Relaxed structures from a DFT study of one Pt atom on free-standing graphene with a divacancy whose 4 rim atoms are replaced by O

They can include metastable forms and reference structures, such as a clean host or a free molecule. Learned potentials proposed many of the starting structures, and made any amorphous part.

A slab (C66O4Pt), relaxed in r2SCAN+rVV10:
71
Lattice="14.7285 0 0 -7.3642 12.7552 0 0 0 14" pbc="T T F"
O 1.885 0.405 5.848
O -0.594 1.836 5.847
C 11.683 0.301 5.908
C 9.22 0.351 5.93
C 11.737 1.724 5.92
C 9.236 1.762 5.935
C 7.994 2.475 5.945
C 10.479 2.451 5.933
C 12.936 2.495 5.943
C 7.986 3.891 5.941
C 10.453 3.877 5.947
C 6.757 4.602 5.95
C 9.216 4.597 5.938
C 6.748 6.017 5.937
C 9.207 6.015 5.933
C 5.521 6.723 5.938
C 7.972 6.731 5.925
C 10.428 6.736 5.938
C 3.06 8.144 5.941
C 5.514 8.142 5.921
C 7.957 8.141 5.914
C -4.309 8.162 5.926
C -1.856 8.161 5.947
C 4.292 8.847 5.922
C -3.095 8.881 5.936
C -0.626 8.863 5.948
C 1.835 8.854 5.943
C 6.734 8.855 5.91
C 9.181 8.872 5.913
C -5.583 10.269 5.909
C -3.119 10.302 5.938
C -0.629 10.282 5.947
C 1.841 10.271 5.933
C 4.299 10.261 5.913
C 6.739 10.272 5.905
O 7.943 10.945 5.905
C -4.378 11.028 5.924
C 0.604 10.983 5.943
C 3.069 10.963 5.919
C 5.525 10.973 5.905
C 0.617 12.4 5.945
C 3.09 12.388 5.916
O 5.505 12.352 5.904
C -4.31 12.452 5.947
C 4.279 0.362 6.002
C 6.75 0.352 5.968
C 4.298 1.79 6.016
C 6.763 1.772 5.961
C 5.532 2.484 5.978
C -1.828 3.888 5.996
C 5.528 3.898 5.976
C -0.6 4.618 6.013
C 4.296 4.604 5.995
C 11.664 4.599 5.975
C -3.072 6.022 5.961
C -0.616 6.034 5.977
C 1.836 6.024 5.996
C 4.293 6.02 5.965
C -1.849 6.744 5.959
C 0.61 6.737 5.978
C 3.065 6.729 5.966
C 0.605 8.154 5.956
C -1.871 10.993 5.955
C -1.851 12.403 5.983
C 3.088 2.49 6.103
C 0.61 3.921 6.101
C 3.071 3.897 6.059
C 1.838 4.609 6.059
C 1.855 1.731 6.283
C 0.569 2.473 6.282
Pt 1.157 2.007 8.153

A slab (C66O4Pt), relaxed in r2SCAN+rVV10:
71
Lattice="14.7285 0 0 -7.3642 12.7552 0 0 0 14" pbc="T T F"
O -0.561 1.828 5.819
O 1.861 0.413 5.948
C 9.211 0.347 6.041
C 4.272 0.37 5.989
C 6.742 0.354 6.01
C 1.845 1.787 5.974
C 4.295 1.792 5.997
C 6.756 1.77 6.016
C 0.627 2.487 5.962
C 3.066 2.497 5.996
C 5.523 2.483 6.009
C 7.99 2.472 6.032
C 0.631 3.898 6.005
C 3.07 3.908 6.009
C 5.528 3.901 6.014
C 7.989 3.887 6.027
C -0.601 4.62 6.014
C 1.847 4.611 6.014
C 4.302 4.608 6.013
C 6.757 4.6 6.018
C 9.222 4.59 6.029
C -3.066 6.022 6.019
C -0.615 6.034 5.994
C 1.838 6.03 6.008
C 4.296 6.021 6.014
C 6.749 6.014 6.014
C 9.211 6.013 6.014
C -1.848 6.744 6.003
C 0.611 6.741 5.991
C 3.064 6.729 6.008
C 5.524 6.722 6.012
C 7.976 6.727 6.01
C 10.43 6.736 6.007
C 3.057 8.144 6.003
C 5.513 8.139 6.011
C 7.958 8.137 6.006
C -4.31 8.161 5.996
C -1.858 8.167 5.993
C 0.602 8.154 5.989
C 4.29 8.843 6.01
C -3.098 8.884 5.992
C -0.632 8.866 5.987
C 1.832 8.852 5.996
C 6.733 8.851 6.009
C 9.179 8.87 5.999
C -5.59 10.269 5.998
C -3.125 10.308 5.987
C -0.635 10.285 5.989
C 1.835 10.269 5.999
C 4.295 10.255 6.019
C 6.734 10.266 6.018
O 7.937 10.943 6.016
C -4.389 11.036 5.985
C -1.88 10.996 5.99
C 0.596 10.982 5.998
C 3.061 10.955 6.011
C 5.52 10.966 6.034
C -1.86 12.407 5.996
C 0.614 12.4 6.015
C 3.085 12.379 6.034
C -4.325 12.461 5.975
C 11.671 0.274 6.09
C 9.229 1.758 6.06
C 10.467 2.451 6.109
C -1.809 3.913 6.111
C 10.456 3.868 6.063
C 11.68 4.598 6.068
O 5.501 12.338 6.068
C 11.732 1.703 6.246
C 12.995 2.471 6.284
Pt 12.527 2.114 8.181

A slab (C66O4Pt), relaxed in r2SCAN+rVV10:
71
Lattice="14.7285 0 0 -7.3642 12.7552 0 0 0 14" pbc="T T F"
O -0.589 1.823 5.939
O 5.491 12.352 5.938
C 11.672 0.303 5.958
O 1.84 0.411 6.05
C 4.262 0.373 5.99
C 6.736 0.361 5.977
C 9.208 0.356 5.971
C 11.736 1.727 5.962
C 1.824 1.8 5.995
C 4.284 1.799 6.002
C 6.75 1.778 5.988
C 9.227 1.767 5.976
C 0.61 2.495 5.966
C 3.052 2.5 5.997
C 5.512 2.489 5.997
C 7.983 2.48 5.985
C 10.474 2.456 5.972
C 12.937 2.494 5.958
C -1.83 3.891 5.964
C 0.615 3.91 5.965
C 3.058 3.914 5.986
C 5.517 3.907 5.995
C 7.979 3.896 5.99
C 10.447 3.88 5.976
C -0.608 4.623 5.961
C 1.837 4.62 5.975
C 4.291 4.614 5.989
C 6.747 4.608 5.995
C 9.208 4.601 5.985
C 11.659 4.601 5.971
C -3.079 6.026 5.97
C -0.624 6.033 5.962
C 1.828 6.037 5.972
C 4.285 6.029 5.985
C 6.739 6.023 5.995
C 9.199 6.02 5.987
C -1.858 6.747 5.964
C 0.602 6.745 5.965
C 3.056 6.738 5.976
C 5.513 6.731 5.99
C 7.964 6.736 5.997
C 10.419 6.74 5.977
C 5.503 8.149 5.987
C 7.948 8.145 6.001
C -4.318 8.164 5.974
C -1.866 8.166 5.963
C 0.594 8.16 5.963
C 3.049 8.153 5.972
C -3.105 8.886 5.966
C -0.637 8.871 5.961
C 1.824 8.86 5.965
C 4.281 8.854 5.976
C 6.724 8.861 5.997
C 9.171 8.876 5.989
C -5.583 10.267 5.997
C -3.129 10.309 5.967
C -0.642 10.288 5.963
C 1.828 10.278 5.963
C 4.285 10.266 5.966
C 6.717 10.274 5.995
C -4.388 11.036 5.98
C -1.884 11.001 5.967
C 0.591 10.99 5.964
C 3.056 10.969 5.962
C 5.508 10.978 5.966
O 7.928 10.956 6.048
C -1.865 12.411 5.974
C 0.606 12.408 5.97
C 3.079 12.394 5.964
C -4.319 12.456 5.997
Pt -6.649 12.342 8.061

A slab (C66O4Pt), relaxed in r2SCAN+rVV10:
71
Lattice="14.7285 0 0 -7.3642 12.7552 0 0 0 14" pbc="T T F"
O -5.879 10.307 5.797
C -5.534 10.304 7.028
C -4.27 11.063 7.344
C -4.216 12.446 7.412
O 1.928 0.402 7.453
C 4.334 0.398 7.525
C -3.098 8.887 7.547
C -3.073 10.322 7.479
C 1.848 1.786 7.573
C 4.315 1.811 7.605
C 0.618 2.468 7.649
C 3.067 2.5 7.611
C -4.337 8.176 7.626
C -1.878 8.165 7.617
C 9.165 8.889 7.608
C -1.846 11.009 7.568
C -1.823 12.425 7.578
C 6.759 0.38 7.672
O -0.596 1.8 7.699
C 6.764 1.794 7.711
C 5.531 2.51 7.687
C -1.835 3.881 7.742
C 0.617 3.887 7.683
C 3.063 3.91 7.682
C 5.526 3.927 7.747
C -0.613 4.603 7.701
C 1.833 4.604 7.691
C 4.294 4.62 7.738
C -3.084 6.026 7.718
C -0.633 6.016 7.687
C 1.816 6.023 7.722
C -1.866 6.735 7.673
C 0.591 6.729 7.7
C 10.415 6.751 7.725
C 0.58 8.146 7.708
C -0.642 8.867 7.651
C -0.634 10.285 7.65
C 0.584 10.993 7.725
C 0.607 12.415 7.733
C 9.192 0.365 7.804
C 9.223 1.779 7.809
C 7.992 2.499 7.776
C 10.468 2.463 7.829
C 12.931 2.473 7.778
C 7.984 3.917 7.799
C 10.441 3.885 7.796
C 6.751 4.635 7.802
C 9.206 4.616 7.798
C 11.659 4.597 7.762
C 4.281 6.035 7.792
C 9.194 6.045 7.785
C 6.742 6.05 7.847
C 3.039 6.727 7.778
C 5.503 6.748 7.849
C 7.967 6.773 7.836
C 3.023 8.136 7.829
C 7.956 8.205 7.828
C 1.798 8.847 7.78
C 1.789 10.267 7.799
C 11.724 1.723 7.866
C 5.486 8.166 7.926
C 4.239 8.837 7.926
C 2.995 10.967 7.902
C 3.033 12.388 7.894
C 11.63 0.293 7.972
C 6.693 8.908 7.993
C 4.194 10.247 7.993
C 5.38 10.931 8.143
Pt 7.974 11.604 8.117
C 6.624 10.308 8.203
O 5.38 12.325 8.166

A slab (C66O4Pt), relaxed in r2SCAN+rVV10:
71
Lattice="14.7285 0 0 -7.3642 12.7552 0 0 0 14" pbc="T T F"
O 8.529 10.641 6.034
O 4.946 12.707 6.033
C 11.571 0.387 6.904
C -5.452 10.216 6.902
C 11.693 1.779 7.368
C 9.213 8.819 7.392
C -4.308 11.017 7.367
C 3.029 12.39 7.395
C 9.189 0.347 7.508
O 1.835 0.359 7.464
O -0.608 1.769 7.467
C 1.822 1.758 7.525
C 9.207 1.774 7.512
C 0.609 2.458 7.526
C 10.45 2.478 7.51
C 12.897 2.471 7.467
C -4.297 8.133 7.506
C -3.07 8.861 7.511
C -3.081 10.29 7.51
C -4.31 12.406 7.465
C 4.272 0.358 7.577
C 6.732 0.356 7.614
C 4.285 1.774 7.607
C 6.742 1.766 7.614
C 3.046 2.472 7.586
C 5.511 2.476 7.63
C 7.983 2.474 7.59
C -1.828 3.88 7.577
C 0.616 3.875 7.586
C 3.057 3.886 7.623
C 7.98 3.894 7.629
C 10.438 3.884 7.59
C -0.609 4.598 7.606
C 1.835 4.592 7.623
C 9.206 4.592 7.621
C 11.668 4.586 7.597
C -3.06 6.009 7.612
C -0.613 6.011 7.63
C 9.211 6.012 7.615
C -1.844 6.723 7.613
C 7.988 6.723 7.64
C 10.438 6.717 7.595
C 8.002 8.139 7.58
C -1.851 8.152 7.59
C -0.62 8.859 7.63
C -0.628 10.27 7.623
C 1.826 10.281 7.643
C -1.858 10.983 7.591
C 0.599 10.984 7.618
C 3.045 11 7.583
C -1.864 12.399 7.599
C 0.596 12.399 7.598
C 5.517 3.898 7.654
C 4.293 4.599 7.659
C 6.748 4.606 7.665
C 1.834 6.019 7.659
C 4.294 6.019 7.688
C 6.75 6.018 7.688
C 0.615 6.728 7.655
C 3.063 6.73 7.688
C 5.519 6.729 7.71
C 0.612 8.148 7.667
C 3.065 8.146 7.711
C 1.834 8.856 7.691
C 5.525 8.15 7.762
C 6.776 8.848 7.769
C 4.294 8.861 7.763
C 4.272 10.294 7.771
Pt 7.003 12.133 7.842
C 6.659 10.213 7.967
C 5.513 10.875 7.967

A slab (C66O4Pt), relaxed in r2SCAN+rVV10:
71
Lattice="14.7285 0 0 -7.3642 12.7552 0 0 0 14" pbc="T T F"
O 5.329 12.75 5.842
C 11.645 0.427 6.535
C 6.631 10.098 6.459
C 5.493 10.709 6.557
C 4.217 10.23 6.671
C 3.041 10.989 6.725
C 3.087 12.424 6.734
C 4.272 8.807 6.805
C 11.695 1.789 6.942
C 3.05 8.121 6.92
C 5.513 8.104 6.89
C 6.778 8.773 6.856
C 1.833 8.854 6.942
C 1.828 10.28 6.881
C 9.223 0.364 6.968
C 3.057 6.709 7.025
C 5.515 6.704 7.05
C 0.604 10.989 6.985
Pt 6.925 11.983 6.979
C 0.623 12.409 7.026
C 6.755 0.359 7.116
O -0.599 1.788 7.132
C 6.758 1.775 7.147
C 9.224 1.776 7.075
C 10.454 2.489 7.102
C 12.909 2.503 7.075
C 3.062 3.893 7.145
C 1.838 4.596 7.134
C 4.294 4.595 7.132
C 1.831 6.014 7.09
C 4.285 6.005 7.07
C 0.613 6.733 7.104
C 0.609 8.152 7.052
C -0.617 8.865 7.101
C -0.617 10.282 7.074
C -1.848 10.995 7.145
O 1.861 0.388 7.201
C 4.285 0.365 7.191
C 1.833 1.775 7.174
C 4.294 1.788 7.169
C 0.619 2.469 7.155
C 3.062 2.482 7.169
C 5.521 2.482 7.165
C 7.986 2.48 7.153
C -1.826 3.89 7.177
C 0.616 3.887 7.156
C 5.523 3.897 7.16
C 7.983 3.897 7.209
C 10.444 3.899 7.209
C -0.599 4.612 7.182
C 6.753 4.602 7.183
C 9.21 4.608 7.248
C 11.664 4.607 7.206
C -3.066 6.03 7.226
C -0.61 6.023 7.167
C 6.749 6.014 7.154
C -1.841 6.741 7.195
C 7.979 6.727 7.23
C 7.984 8.135 7.183
C -1.844 8.158 7.183
C -3.074 8.878 7.235
C -3.078 10.3 7.222
C -1.842 12.405 7.156
C 9.211 6.021 7.277
C 10.434 6.745 7.254
C -4.299 8.171 7.265
C 9.197 8.888 7.337
C -4.315 11.021 7.34
C -4.29 12.438 7.264
C -5.514 10.294 7.578
O 8.217 10.95 8.158

A slab (C66O4Pt), relaxed in r2SCAN+rVV10:
71
Lattice="14.7285 0 0 -7.3642 12.7552 0 0 0 14" pbc="T T F"
O 12.25 0.101 5.13
C 11.553 0.443 6.071
C 3.019 12.404 6.524
C 9.185 0.356 6.708
C 11.694 1.791 6.662
C 3.044 11.007 6.654
C 9.205 1.783 6.786
C 10.45 2.486 6.826
C 12.896 2.475 6.825
C 1.828 10.286 6.782
C 4.28 10.297 6.784
C 0.598 10.988 6.822
C 0.594 12.404 6.816
C 6.731 0.36 6.901
O -0.606 1.772 6.85
C 6.742 1.771 6.924
C 7.984 2.481 6.904
C 0.617 8.153 6.936
C 3.071 8.152 6.903
C 1.839 8.862 6.869
C 4.301 8.869 6.912
C -0.626 10.274 6.926
C 5.526 10.887 6.907
C 4.274 0.36 7.028
C 1.822 1.76 7.046
C 4.286 1.777 7.008
C 0.611 2.459 6.956
C 3.047 2.476 7.031
C 5.512 2.481 6.982
C -1.827 3.882 6.969
C 0.619 3.878 6.967
C 3.059 3.891 7.005
C 5.519 3.903 7.014
C 7.982 3.899 7.009
C 10.44 3.888 6.986
C -0.606 4.601 6.987
C 1.838 4.596 6.988
C 4.296 4.605 7.015
C 6.75 4.612 7.048
C 11.67 4.589 7.015
C -0.61 6.015 7.008
C 1.838 6.025 6.974
C 4.298 6.026 7.019
C 0.618 6.733 6.974
C 3.067 6.737 6.969
C -0.617 8.864 6.974
C -1.855 10.986 7.003
Pt 7.009 12.147 7.006
C -1.863 12.403 6.976
C 9.208 4.596 7.058
C -3.056 6.011 7.086
C 6.753 6.025 7.116
C -1.84 6.726 7.063
C 5.522 6.737 7.083
C -1.846 8.156 7.081
C 5.528 8.161 7.077
C 6.661 10.232 7.095
O 1.836 0.362 7.157
C 9.214 6.014 7.162
C 7.992 6.728 7.203
C 10.443 6.718 7.17
C -3.061 8.865 7.202
C 6.775 8.857 7.21
C -3.074 10.295 7.166
C -4.306 12.407 7.177
C -4.287 8.133 7.281
C 8.007 8.141 7.336
C -4.297 11.023 7.338
C 9.23 8.818 7.468
C -5.393 10.226 7.928
O -6.038 10.656 8.87

A slab (C66O4Pt, net moment 1 μB), relaxed in r2SCAN+rVV10:
71
Lattice="14.7285 0 0 -7.3642 12.7552 0 0 0 14" pbc="T T F"
O 13.807 0.176 5.35
Pt 5.742 12.489 6.95
C 11.657 0.386 8.054
C 5.582 10.894 8.059
C 3.085 10.978 8.244
C 3.082 12.41 8.217
C 4.326 10.248 8.256
C 6.75 10.186 8.345
O 7.949 10.87 8.312
C 9.21 0.35 8.391
C 11.696 1.77 8.396
C -5.589 10.237 8.445
C 1.851 10.281 8.379
C 0.605 10.985 8.417
C 0.607 12.4 8.429
C 6.731 0.349 8.479
O 1.836 0.391 8.49
C 4.254 0.358 8.494
O -0.623 1.823 8.528
C 1.809 1.769 8.528
C 4.27 1.779 8.537
C 6.738 1.762 8.528
C 9.214 1.765 8.478
C 0.59 2.478 8.545
C 7.975 2.467 8.546
C 10.45 2.475 8.515
C 12.906 2.509 8.512
C 3.058 8.144 8.515
C -1.86 8.162 8.543
C 0.606 8.158 8.517
C 4.293 8.844 8.465
C 6.74 8.807 8.542
C 9.181 8.84 8.543
C -3.099 8.875 8.532
C -0.63 8.866 8.504
C 1.836 8.86 8.468
C -3.127 10.297 8.491
C -0.634 10.28 8.466
C -4.393 11.018 8.463
C -1.882 10.988 8.475
C -4.345 12.443 8.473
C -1.873 12.399 8.478
C 3.034 2.482 8.554
C 5.5 2.471 8.563
C -1.839 3.902 8.588
C 0.607 3.895 8.576
C 3.046 3.894 8.587
C 5.505 3.888 8.61
C 7.97 3.882 8.613
C 10.434 3.886 8.603
C -0.614 4.621 8.596
C 1.828 4.606 8.588
C 4.281 4.595 8.612
C 6.736 4.589 8.635
C 9.199 4.591 8.632
C 11.652 4.603 8.606
C -3.076 6.023 8.61
C -0.621 6.03 8.588
C 1.826 6.027 8.585
C 4.279 6.009 8.614
C 6.734 6 8.65
C 9.2 6.005 8.641
C -1.856 6.742 8.583
C 0.607 6.742 8.567
C 3.055 6.729 8.581
C 5.507 6.709 8.624
C 7.967 6.705 8.642
C 10.421 6.728 8.616
C -4.31 8.146 8.574
C 5.505 8.121 8.558
C 7.964 8.106 8.595

A slab (C66O4Pt), relaxed in r2SCAN+rVV10:
71
Lattice="14.7285 0 0 -7.3642 12.7552 0 0 0 14" pbc="T T F"
Pt 5.995 12.665 5.814
O 5.515 12.349 7.772
C 9.215 0.349 8.046
C 11.66 0.32 7.96
C 4.29 8.847 8.043
C 1.832 8.854 8.035
C -0.633 10.281 8.049
C 1.838 10.272 8.009
C 4.296 10.259 7.989
C 6.745 10.261 8.04
C 5.531 10.944 7.96
O 7.938 10.934 8.01
C 0.6 10.983 8.032
C 3.067 10.963 7.975
C 0.614 12.401 8.048
C 3.088 12.387 7.995
O 1.853 0.403 8.124
C 4.268 0.366 8.079
C 6.743 0.353 8.064
C 11.741 1.733 8.064
C 1.832 1.781 8.109
C 4.29 1.791 8.09
C 6.757 1.77 8.077
C 9.234 1.761 8.067
C 0.618 2.482 8.127
C 3.058 2.492 8.096
C 5.519 2.482 8.087
C 7.991 2.473 8.079
C 10.48 2.455 8.082
C 12.942 2.492 8.11
C -1.823 3.887 8.108
C 0.623 3.898 8.112
C 3.065 3.905 8.093
C 5.524 3.9 8.091
C 7.986 3.89 8.092
C 10.454 3.877 8.096
C -0.6 4.617 8.113
C 1.843 4.611 8.094
C 4.298 4.606 8.09
C 6.754 4.6 8.094
C 9.215 4.595 8.096
C 11.667 4.597 8.095
C -3.07 6.022 8.091
C -0.615 6.026 8.094
C 1.835 6.029 8.082
C 4.292 6.021 8.084
C 6.746 6.015 8.093
C 9.207 6.013 8.094
C -1.85 6.742 8.086
C 0.611 6.739 8.079
C 3.064 6.731 8.074
C 5.52 6.723 8.085
C 7.973 6.726 8.091
C 10.428 6.735 8.09
C 3.058 8.146 8.052
C 5.512 8.14 8.071
C 7.959 8.136 8.082
C -4.309 8.158 8.08
C -1.858 8.161 8.071
C 0.603 8.154 8.056
C 6.736 8.847 8.077
C -3.097 8.88 8.07
C -0.629 8.865 8.056
C 9.18 8.868 8.073
C -5.586 10.264 8.054
C -3.124 10.305 8.065
C -4.386 11.033 8.066
C -1.878 10.994 8.06
C -1.861 12.404 8.065
C -4.326 12.456 8.084
O -0.585 1.813 8.186

A slab (C66O4Pt, net moment 1 μB), relaxed in r2SCAN+rVV10:
71
Lattice="14.7285 0 0 -7.3642 12.7552 0 0 0 14" pbc="T T F"
O 1.946 0.47 6.412
O -0.567 1.921 6.413
C 1.885 1.865 6.573
C 0.67 2.566 6.574
C 3.102 2.534 6.709
C 0.641 3.955 6.711
C 4.292 0.377 6.833
C 4.322 1.801 6.772
C 12.924 2.517 6.805
C -1.821 3.906 6.833
C 3.088 3.933 6.819
C -0.603 4.644 6.774
C 1.86 4.641 6.82
C -4.284 12.453 6.806
C 5.541 2.486 6.878
C 5.542 3.903 6.939
C 4.316 4.618 6.933
C -0.62 6.043 6.882
C 1.839 6.048 6.936
C 0.607 6.752 6.944
Pt 14.726 -0.001 6.986
C 6.751 0.358 6.981
C 11.766 1.71 7.004
C 6.775 1.771 6.952
C 9.247 1.754 7.031
C 10.494 2.444 7.008
C 8.007 2.471 6.999
C 8.003 3.882 7.018
C 10.468 3.869 6.99
C 6.768 4.595 7.025
C 9.227 4.584 7.031
C 11.673 4.605 6.952
C -3.067 6.027 6.981
C 4.298 6.02 7.037
C 3.062 6.734 7.039
C 10.428 6.729 7.049
C -1.856 6.754 6.957
C -1.866 8.171 7.005
C 0.593 8.16 7.031
C -3.107 8.887 7.036
C -0.642 8.873 7.025
C -3.133 10.312 7.012
C -0.646 10.285 7.037
C -4.404 11.046 7.006
C -1.885 11.001 6.994
C -1.85 12.413 6.954
C 0.611 12.397 7.049
C 9.212 0.342 7.071
C 6.754 6.003 7.114
C 9.217 6.002 7.08
C 5.522 6.706 7.132
C 3.044 8.136 7.135
C -4.312 8.15 7.073
C 1.819 8.852 7.119
C 0.587 10.984 7.084
C 11.646 0.303 7.204
C 7.982 6.713 7.161
C 5.501 8.113 7.238
C 4.273 8.822 7.239
C 9.182 8.85 7.188
C -5.563 10.239 7.204
C 1.82 10.27 7.165
C 3.071 12.379 7.188
C 7.965 8.112 7.258
C 6.721 8.801 7.327
C 4.259 10.222 7.329
C 3.04 10.955 7.261
C 6.692 10.191 7.447
C 5.477 10.892 7.449
O 7.929 10.842 7.584
O 5.421 12.289 7.588

A slab (C66O4Pt), relaxed in r2SCAN+rVV10:
71
Lattice="14.7285 0 0 -7.3642 12.7552 0 0 0 14" pbc="T T F"
O 11.342 0.997 5.706
Pt 5.66 12.339 6.3
C 11.495 0.561 6.954
C 5.674 10.841 7.469
C 3.049 12.398 7.499
C 4.392 10.247 7.728
C 3.129 10.997 7.673
C 9.214 0.335 7.769
C 11.731 1.797 7.808
O 8.014 10.827 7.817
C 9.242 1.762 7.92
C 6.812 10.146 7.853
C 1.891 10.283 7.889
C 0.642 10.974 7.922
C 0.625 12.388 7.904
C 4.29 0.346 8.029
C 6.756 0.339 7.992
O 1.877 0.374 8
C 6.769 1.75 8.048
O -0.581 1.798 7.979
C 1.845 1.758 8.048
C 10.489 2.478 8.004
C 12.928 2.478 8.012
C 1.88 8.863 8.023
C 4.343 8.853 8.023
C -5.54 10.212 8.011
C -0.597 10.266 8.016
C -4.348 11.002 8.023
C -1.844 10.972 8.028
C -4.311 12.427 8.008
C -1.843 12.387 8.013
C 4.305 1.767 8.074
C 0.619 2.46 8.053
C 3.07 2.471 8.094
C 5.536 2.46 8.107
C 8.015 2.454 8.066
C 0.644 3.878 8.128
C 3.084 3.884 8.145
C 3.105 8.146 8.083
C 0.651 8.153 8.096
C 6.792 8.783 8.136
C -3.054 8.86 8.144
C -0.589 8.857 8.087
C -3.084 10.281 8.069
C -1.804 3.885 8.177
C 5.542 3.877 8.183
C 8.009 3.871 8.201
C 10.471 3.873 8.2
C -0.582 4.604 8.182
C 1.865 4.594 8.153
C 4.32 4.586 8.189
C 6.774 4.575 8.238
C 11.696 4.587 8.23
C -0.581 6.017 8.193
C 1.867 6.02 8.164
C 4.32 6.002 8.208
C -1.815 6.728 8.213
C 0.648 6.734 8.156
C 3.097 6.728 8.164
C 5.547 6.701 8.239
C -4.264 8.127 8.21
C 5.549 8.113 8.157
C 8.012 8.086 8.222
C -1.819 8.151 8.157
C 9.228 8.814 8.161
C 9.237 4.574 8.254
C -3.031 6.008 8.257
C 6.773 5.986 8.28
C 9.242 5.989 8.294
C 8.01 6.684 8.29
C 10.466 6.711 8.272

A slab (C66O4Pt), relaxed in r2SCAN+rVV10:
71
Lattice="14.7285 0 0 -7.3642 12.7552 0 0 0 14" pbc="T T F"
O 5.599 11.54 5.792
C 5.576 10.656 6.791
Pt 13.517 0.208 6.949
O 7.955 10.793 7.165
C 6.763 10.084 7.272
C 4.318 10.186 7.303
C 3.126 10.991 7.402
C 11.689 0.509 7.53
C -5.581 10.223 7.542
C 3.158 12.45 7.509
C 1.881 10.308 7.611
C -4.397 11.027 7.643
C 9.249 0.379 7.731
C 4.292 8.827 7.701
C 6.741 8.782 7.741
C -3.122 10.315 7.745
C -1.872 11.01 7.742
C 0.629 11.01 7.682
C 0.636 12.428 7.718
C -4.341 12.451 7.714
O 1.818 0.405 7.769
C 4.25 0.369 7.789
C 6.747 0.369 7.793
C 5.501 8.109 7.848
C -0.62 8.894 7.845
C 1.847 8.884 7.763
C 9.181 8.851 7.794
C -0.615 10.307 7.752
C -1.862 12.419 7.756
C 1.795 1.782 7.932
C 4.261 1.791 7.906
C 6.736 1.78 7.913
C 9.212 1.788 7.926
C 11.658 1.851 7.949
C 7.963 8.111 7.895
C -4.309 8.174 7.94
C -1.853 8.192 7.933
C 0.614 8.189 7.882
C 3.057 8.152 7.853
C -3.096 8.899 7.863
C 0.597 2.499 8.045
C 3.029 2.493 7.968
C 5.493 2.482 7.969
C 7.965 2.484 7.994
C 3.052 6.742 8.009
C 5.501 6.714 8.029
C 0.609 6.774 8.02
O -0.668 1.85 8.09
C 10.416 2.529 8.057
C 12.845 2.595 8.129
C 0.592 3.92 8.112
C 3.036 3.905 8.053
C 5.496 3.896 8.064
C 7.96 3.899 8.106
C 1.819 4.623 8.084
C 4.271 4.604 8.075
C 6.727 4.6 8.11
C 1.821 6.046 8.054
C 4.271 6.018 8.059
C 6.728 6.011 8.096
C 9.191 6.035 8.13
C -3.084 6.068 8.142
C -0.62 6.069 8.106
C 7.959 6.723 8.068
C -1.855 6.782 8.073
C 10.414 6.764 8.09
C 10.416 3.935 8.173
C -1.854 3.96 8.208
C 9.182 4.626 8.16
C -0.615 4.661 8.175
C 11.633 4.657 8.2

A slab (C66O4Pt), relaxed in r2SCAN+rVV10:
71
Lattice="14.7285 0 0 -7.3642 12.7552 0 0 0 14" pbc="T T F"
Pt 3.858 12.733 5.824
C 11.75 0.301 7.722
C 3.087 12.381 7.742
C 9.212 0.362 7.91
C 11.771 1.759 7.937
O 1.865 0.418 8.015
C 4.279 0.38 8.03
C 6.751 0.365 8.008
O -0.566 1.83 7.953
C 1.847 1.797 8.025
C 4.303 1.803 8.04
C 6.769 1.78 8.028
C 9.247 1.766 7.985
C 0.631 2.499 8.011
C 3.071 2.506 8.046
C 5.532 2.493 8.048
C 8.008 2.48 8.033
C 10.505 2.463 7.992
C 12.955 2.505 8
C 0.638 3.913 8.045
C 10.471 3.882 8.046
C -0.619 8.877 8.049
C -3.114 10.318 8.044
C -0.623 10.294 8.017
C 1.847 10.279 8.012
C -4.377 11.046 8.049
C -1.87 11.006 8.023
C 0.608 10.992 7.982
C 3.075 10.96 7.972
C -1.853 12.417 8.021
C 0.62 12.412 7.965
C -4.318 12.47 8.031
C -1.808 3.909 8.05
C 3.079 3.918 8.064
C 5.538 3.91 8.07
C 8.001 3.9 8.065
C -0.588 4.632 8.056
C 1.857 4.623 8.066
C 4.313 4.617 8.078
C 6.769 4.609 8.08
C 9.23 4.603 8.069
C 11.684 4.609 8.06
C -3.057 6.036 8.072
C -0.603 6.041 8.068
C 1.848 6.042 8.078
C 4.306 6.032 8.09
C 6.76 6.024 8.093
C 9.22 6.023 8.083
C 3.077 6.742 8.086
C 5.534 6.733 8.097
C 7.985 6.736 8.092
C 10.44 6.747 8.076
C -1.839 6.755 8.07
C 0.623 6.751 8.074
C 7.967 8.148 8.089
C -4.299 8.171 8.071
C -1.848 8.176 8.061
C 0.614 8.165 8.065
C 3.071 8.157 8.079
C 5.524 8.15 8.097
C -3.087 8.894 8.058
C 1.843 8.863 8.063
C 4.304 8.858 8.083
C 6.745 8.859 8.089
C 9.19 8.88 8.077
C -5.58 10.277 8.071
C 4.31 10.272 8.054
C 6.745 10.277 8.08
O 7.951 10.946 8.091
C 5.539 10.986 8.076
O 5.528 12.354 8.176
